Relaxed crystal structures

AsF3 (Pnma), relaxed in r2SCAN+D4:
{"group": "Pnma", "cell": {"a": 7.215, "b": 7.288, "c": 4.804}, "sites": [["As", "4c", 0.2447, 0.25, 0.1188], ["F", "4c", 0.4581, 0.25, 0.949], ["F", "8d", 0.1848, 0.5781, 0.8496]]}

AsF3 (Pnma), relaxed in PBE+D3:
{"group": "Pnma", "cell": {"a": 7.546, "b": 7.183, "c": 5.085}, "sites": [["As", "4c", 0.2527, 0.25, 0.1366], ["F", "4c", 0.4575, 0.25, 0.9683], ["F", "8d", 0.1788, 0.5718, 0.8563]]}

As4Se3 (Pnma), relaxed in r2SCAN+D4:
{"group": "Pnma", "cell": {"a": 9.081, "b": 8.037, "c": 11.459}, "sites": [["As", "4c", 0.3664, 0.25, 0.2248], ["As", "4c", 0.4029, 0.25, 0.902], ["As", "8d", 0.1776, 0.0956, 0.9583], ["Se", "4c", 0.5444, 0.25, 0.0733], ["Se", "8d", 0.2164, 0.026, 0.155]]}

AsF3 (P63), relaxed in r2SCAN+D4:
{"group": "P6_3", "cell": {"a": 6.175, "c": 4.127}, "sites": [["As", "2b", "1/3", "2/3", 0], ["F", "6c", 0.2934, 0.4133, 0.2333]]}

AsF3 (P213), relaxed in r2SCAN+D4:
{"group": "P2_13", "cell": {"a": 6.665}, "sites": [["As", "4a", 0.3094, 0.3094, 0.3094], ["F", "12b", 0.2332, 0.5407, 0.4031]]}

AsF3 (R3c), relaxed in r2SCAN+D4:
{"group": "R3c", "cell": {"a": 5.509, "c": 15.406}, "sites": [["As", "6a", 0, 0, 0], ["F", "18b", 0.3003, 0.2019, 0.0613]]}

SbAsF6 (R3m), relaxed in r2SCAN+D4:
{"group": "R3m", "cell": {"a": 7.227, "c": 8.914}, "sites": [["Sb", "3a", 0, 0, 0], ["As", "3a", 0, 0, 0.481], ["F", "9b", 0.2095, 0.7905, 0.5386], ["F", "9b", 0.2181, 0.7819, 0.0359]]}

AsF3 (R3m), relaxed in r2SCAN+D4:
{"group": "R3m", "cell": {"a": 7.372, "c": 4.216}, "sites": [["As", "3a", 0, 0, 0.3333], ["F", "9b", 0.2195, 0.7805, 0.2271]]}

As2F4 (Pnnm), relaxed in r2SCAN+D4:
{"group": "Pnnm", "cell": {"a": 5.588, "b": 4.649, "c": 7.672}, "sites": [["As", "4g", 0.233, 0.0045, 0], ["F", "8h", 0.2398, 0.2695, 0.1636]]}

AsF3 (P31c), relaxed in r2SCAN+D4:
{"group": "P31c", "cell": {"a": 6.378, "c": 8.026}, "sites": [["As", "2a", 0, 0, 0], ["As", "2b", "1/3", "2/3", 0.2561], ["F", "6c", 0.2257, -0.0044, 0.1198], ["F", "6c", 0.5375, 0.9164, 0.374]]}
